Relaxed structures: Al0.3125Ga0.6875As0.9375Sb0.0625/In0.625Ga0.375As on InP(001)

Each layer is strained to the substrate's lattice, and an alloy is one quasirandom cell.

A superlattice of the two layers (Al9As46Ga22In17Sb2), relaxed in r2SCAN:
96
Lattice="8.3226 0 0 0 8.3226 0 0 0 34.3829" pbc="T T T"
Al 0.011 0.028 0.688
Ga 0.01 4.129 0.722
Al 4.153 0.004 0.763
Al 4.152 4.159 0.771
As 2.053 0.024 2.081
As 6.272 0.021 2.059
As 2.059 4.142 2.103
As 6.266 4.145 2.081
Al 1.968 6.249 3.391
Ga 6.345 6.248 3.395
Ga 2.069 2.079 3.487
Ga 6.259 2.079 3.47
As 4.167 2.079 4.836
As 8.322 2.08 4.849
As -0.001 6.245 4.847
Sb 4.165 6.243 4.822
Ga 8.32 0.009 6.211
Ga 8.32 4.155 6.209
Ga 4.169 0.087 6.269
Ga 4.168 4.075 6.268
As 2.071 0.018 7.587
As 6.257 0.017 7.597
As 2.07 4.147 7.589
As 6.257 4.147 7.598
Ga 6.259 2.081 8.95
Ga 2.08 6.245 8.931
Al 6.243 6.244 8.933
Ga 2.066 2.082 8.95
As 0 2.073 10.299
As 4.164 2.082 10.293
As 4.164 6.247 10.288
As 8.321 6.251 10.295
Al 4.161 0.004 11.64
Ga 0 4.145 11.621
Al 4.16 4.164 11.631
Al 0.002 0.016 11.655
As 2.087 0.022 12.991
As 6.238 0.018 12.994
As 2.071 4.154 12.967
As 6.252 4.156 12.971
Al 1.997 6.239 14.292
Ga 6.306 6.237 14.318
Ga 2.092 2.101 14.37
Ga 6.232 2.099 14.375
As 0.005 2.081 15.689
As 0.004 6.245 15.692
As 4.158 2.159 15.767
Sb 4.151 6.176 15.787
In 0.01 0.007 17.27
Ga 4.157 4.072 17.303
In 0.012 4.155 17.266
In 4.154 0.097 17.371
As 6.148 4.13 18.717
As 2.182 4.132 18.755
As 2.053 0.014 18.896
As 6.272 0.014 18.86
In 6.202 6.19 20.324
In 2.099 2.119 20.421
In 6.23 2.12 20.369
In 2.126 6.192 20.377
As 8.299 2.186 21.926
As 8.299 6.125 21.87
As 4.192 2.076 21.995
As 4.193 6.239 21.986
Ga 4.196 4.16 23.328
Ga 8.278 4.17 23.333
Ga 4.206 8.318 23.344
In 8.276 8.303 23.338
As 2.078 4.164 24.59
As 2.188 8.317 24.699
As 6.231 4.163 24.763
As 6.131 8.317 24.875
In 2.116 2.119 26.189
Ga 6.198 2.117 26.19
In 2.117 6.201 26.195
Ga 6.197 6.202 26.193
As 8.22 2.081 27.572
As 8.219 6.24 27.572
As 4.258 2.191 27.7
As 4.259 6.128 27.699
In 8.288 4.161 29.139
In 4.203 8.318 29.139
In 8.275 8.321 29.137
Ga 4.215 4.163 29.165
As 2.183 4.166 30.557
As 2.079 8.317 30.644
As 6.154 4.167 30.653
As 6.238 8.316 30.742
In 2.116 2.105 32.169
In 6.21 2.106 32.238
In 2.102 6.217 32.19
In 6.224 6.216 32.262
As 0.019 2.095 33.727
As 4.144 2.086 33.826
As 0.021 6.224 33.786
As 4.142 6.238 33.835
